Relaxed point defects in C41Si39 (P-42m)

Each is one defect in a periodic cell, named by the atoms that it adds and removes. Nearby atoms may have rearranged, and its site needn't be the most stable one. Unless it was free, the lattice is the bulk crystal's, which may come from another functional.

One Si vacancy (C164Si155), relaxed in r2SCAN:
319
Lattice="8.6791 0 0 0 8.6791 0 0 0 43.382" pbc="T T T"
Si 6.509 2.17 0
C 4.379 4.379 0.013
Si 2.17 6.509 0
Si 6.509 6.509 0
C 8.639 8.639 0.013
C 5.332 0.96 0.937
C 7.686 3.38 0.937
C 0.96 5.332 0.937
C 3.38 7.686 0.937
C 0.824 0.824 0.964
C 3.515 3.515 0.964
C 5.347 5.347 0.955
C 7.672 7.672 0.955
Si 2.181 0.006 1.979
Si 0.006 2.181 1.979
Si 4.333 2.158 1.979
Si 2.158 4.333 1.979
Si 6.51 4.344 2.042
Si 4.344 6.51 2.042
Si 8.675 6.509 2.042
Si 6.509 8.675 2.042
C 3.223 1.116 3.083
C 7.58 1.113 3.107
C 1.116 3.223 3.083
C 5.438 3.226 3.107
C 3.226 5.438 3.107
C 7.574 5.444 3.129
C 1.113 7.58 3.107
C 5.444 7.574 3.129
Si 0.006 0.006 4.184
Si 4.332 0.007 4.182
Si 2.17 2.17 4.204
Si 6.509 2.17 4.214
Si 0.007 4.332 4.182
Si 4.333 4.333 4.184
Si 2.17 6.509 4.214
Si 6.509 6.509 4.229
C 1.084 1.084 5.292
C 5.417 1.082 5.292
C 3.255 3.255 5.292
C 7.602 3.257 5.292
C 1.082 5.417 5.292
C 5.416 5.416 5.296
C 3.257 7.602 5.292
C 7.602 7.602 5.296
Si 2.169 0.002 6.386
Si 6.509 0.001 6.386
Si 0.002 2.169 6.386
Si 4.338 2.17 6.386
Si 2.17 4.338 6.386
Si 6.51 4.338 6.386
Si 0.001 6.509 6.386
Si 4.338 6.51 6.386
C 3.253 1.086 7.48
C 7.593 1.087 7.479
C 1.086 3.253 7.48
C 5.426 3.253 7.479
C 3.253 5.426 7.479
C 7.593 5.426 7.479
C 1.087 7.593 7.479
C 5.426 7.593 7.479
Si 0 0 8.571
Si 4.34 0 8.572
Si 2.17 2.17 8.574
Si 6.509 2.17 8.574
Si 0 4.34 8.572
Si 4.34 4.34 8.571
Si 2.17 6.509 8.574
Si 6.509 6.509 8.573
C 1.084 1.084 9.666
C 5.424 1.084 9.666
C 3.255 3.255 9.666
C 7.594 3.255 9.666
C 1.084 5.424 9.666
C 5.424 5.424 9.666
C 3.255 7.594 9.666
C 7.594 7.594 9.666
Si 2.17 0 10.759
Si 6.509 0 10.759
Si 0 2.17 10.759
Si 4.34 2.17 10.759
Si 2.17 4.34 10.759
Si 6.509 4.34 10.759
Si 0 6.509 10.759
Si 4.34 6.509 10.759
C 3.255 1.085 11.852
C 7.594 1.085 11.852
C 1.085 3.255 11.852
C 5.425 3.255 11.852
C 3.255 5.425 11.852
C 7.594 5.425 11.852
C 1.085 7.594 11.852
C 5.425 7.594 11.852
Si 0 0 12.945
Si 4.34 0 12.945
Si 2.17 2.17 12.945
Si 6.509 2.17 12.945
Si 0 4.34 12.945
Si 4.34 4.34 12.945
Si 2.17 6.509 12.945
Si 6.509 6.509 12.946
C 1.085 1.085 14.039
C 5.424 1.085 14.039
C 3.255 3.255 14.039
C 7.594 3.255 14.039
C 1.085 5.424 14.039
C 5.424 5.424 14.039
C 3.255 7.594 14.039
C 7.594 7.594 14.039
Si 2.17 0 15.132
Si 6.509 0 15.132
Si 0 2.17 15.132
Si 4.34 2.17 15.132
Si 2.17 4.34 15.132
Si 6.509 4.34 15.132
Si 0 6.509 15.132
Si 4.34 6.509 15.132
C 3.255 1.085 16.225
C 7.594 1.085 16.225
C 1.085 3.255 16.225
C 5.424 3.255 16.225
C 3.255 5.424 16.225
C 7.594 5.424 16.225
C 1.085 7.594 16.225
C 5.424 7.594 16.225
Si 0 0 17.318
Si 4.34 0 17.318
Si 2.17 2.17 17.318
Si 6.509 2.17 17.318
Si 0 4.34 17.318
Si 4.34 4.34 17.318
Si 2.17 6.509 17.318
Si 6.509 6.509 17.318
C 1.085 1.085 18.411
C 5.424 1.085 18.411
C 3.255 3.255 18.411
C 7.594 3.255 18.411
C 1.085 5.424 18.411
C 5.424 5.424 18.411
C 3.255 7.594 18.411
C 7.594 7.594 18.411
Si 2.17 0 19.505
Si 6.509 0 19.505
Si 0 2.17 19.505
Si 4.34 2.17 19.505
Si 2.17 4.34 19.505
Si 6.509 4.34 19.505
Si 0 6.509 19.505
Si 4.34 6.509 19.505
C 3.255 1.085 20.598
C 7.594 1.085 20.598
C 1.085 3.255 20.598
C 5.424 3.255 20.598
C 3.255 5.424 20.598
C 7.594 5.424 20.598
C 1.085 7.594 20.598
C 5.424 7.594 20.598
Si 0 0 21.691
Si 4.34 0 21.691
Si 2.17 2.17 21.691
Si 6.509 2.17 21.691
Si 0 4.34 21.691
Si 4.34 4.34 21.691
Si 2.17 6.509 21.691
Si 6.509 6.509 21.691
C 1.085 1.085 22.784
C 5.424 1.085 22.784
C 3.255 3.255 22.784
C 7.594 3.255 22.784
C 1.085 5.424 22.784
C 5.424 5.424 22.784
C 3.255 7.594 22.784
C 7.594 7.594 22.784
Si 2.17 0 23.877
Si 6.509 0 23.877
Si 0 2.17 23.877
Si 4.34 2.17 23.877
Si 2.17 4.34 23.877
Si 6.509 4.34 23.877
Si 0 6.509 23.877
Si 4.34 6.509 23.877
C 3.255 1.085 24.971
C 7.594 1.085 24.971
C 1.085 3.255 24.971
C 5.424 3.255 24.971
C 3.255 5.424 24.971
C 7.594 5.424 24.971
C 1.085 7.594 24.971
C 5.424 7.594 24.971
Si 0 0 26.064
Si 4.34 0 26.064
Si 2.17 2.17 26.064
Si 6.509 2.17 26.064
Si 0 4.34 26.064
Si 4.34 4.34 26.064
Si 2.17 6.509 26.064
Si 6.509 6.509 26.064
C 1.085 1.085 27.157
C 5.424 1.085 27.157
C 3.255 3.255 27.157
C 7.594 3.255 27.157
C 1.085 5.424 27.157
C 5.424 5.424 27.157
C 3.255 7.594 27.157
C 7.594 7.594 27.157
Si 2.17 0 28.25
Si 6.509 0 28.25
Si 0 2.17 28.25
Si 4.34 2.17 28.25
Si 2.17 4.34 28.25
Si 6.509 4.34 28.25
Si 0 6.509 28.25
Si 4.34 6.509 28.25
C 3.255 1.085 29.343
C 7.594 1.085 29.343
C 1.085 3.255 29.343
C 5.424 3.255 29.343
C 3.255 5.424 29.343
C 7.594 5.424 29.343
C 1.085 7.594 29.343
C 5.424 7.594 29.343
Si 0 0 30.437
Si 4.34 0 30.437
Si 2.17 2.17 30.437
Si 6.509 2.17 30.437
Si 0 4.34 30.437
Si 4.34 4.34 30.437
Si 2.17 6.509 30.437
Si 6.509 6.509 30.436
C 1.085 1.085 31.53
C 5.425 1.085 31.53
C 3.255 3.255 31.53
C 7.594 3.255 31.53
C 1.085 5.425 31.53
C 5.425 5.425 31.53
C 3.255 7.594 31.53
C 7.594 7.594 31.53
Si 2.17 0 32.623
Si 6.509 0 32.623
Si 0 2.17 32.623
Si 4.34 2.17 32.623
Si 2.17 4.34 32.623
Si 6.509 4.34 32.623
Si 0 6.509 32.623
Si 4.34 6.509 32.623
C 3.255 1.084 33.716
C 7.594 1.084 33.716
C 1.084 3.255 33.716
C 5.424 3.255 33.716
C 3.255 5.424 33.716
C 7.594 5.424 33.716
C 1.084 7.594 33.716
C 5.424 7.594 33.716
Si 0 0 34.81
Si 4.34 0 34.811
Si 2.17 2.17 34.808
Si 6.509 2.17 34.808
Si 0 4.34 34.811
Si 4.34 4.34 34.81
Si 2.17 6.509 34.808
Si 6.509 6.509 34.809
C 1.086 1.086 35.902
C 5.426 1.087 35.903
C 3.253 3.253 35.902
C 7.593 3.253 35.903
C 1.087 5.426 35.903
C 5.426 5.426 35.903
C 3.253 7.593 35.903
C 7.593 7.593 35.903
Si 2.17 0.002 36.996
Si 6.51 0.001 36.996
Si 0.002 2.17 36.996
Si 4.338 2.169 36.996
Si 2.169 4.338 36.996
Si 6.509 4.338 36.996
Si 0.001 6.51 36.996
Si 4.338 6.509 36.996
C 3.255 1.084 38.09
C 7.602 1.082 38.09
C 1.084 3.255 38.09
C 5.417 3.257 38.09
C 3.257 5.417 38.09
C 7.602 5.416 38.086
C 1.082 7.602 38.09
C 5.416 7.602 38.086
Si 0.007 0.007 39.2
Si 4.333 0.006 39.198
Si 2.17 2.17 39.178
Si 6.509 2.17 39.168
Si 0.006 4.333 39.198
Si 4.332 4.332 39.2
Si 2.17 6.509 39.168
Si 6.509 6.509 39.153
C 1.116 1.116 40.299
C 5.438 1.113 40.275
C 3.223 3.223 40.299
C 7.58 3.226 40.275
C 1.113 5.438 40.275
C 5.444 5.444 40.253
C 3.226 7.58 40.275
C 7.574 7.574 40.253
Si 6.509 4.344 41.34
Si 4.344 6.509 41.34
Si 8.675 6.51 41.34
Si 6.51 8.675 41.34
Si 2.158 0.006 41.403
Si 0.006 2.158 41.403
Si 4.333 2.181 41.403
Si 2.181 4.333 41.403
C 3.515 0.824 42.418
C 7.686 0.96 42.445
C 5.332 3.38 42.445
C 0.824 3.515 42.418
C 3.38 5.332 42.445
C 7.672 5.347 42.427
C 0.96 7.686 42.445
C 5.347 7.672 42.427
C 8.639 4.379 43.369
C 4.379 8.639 43.369
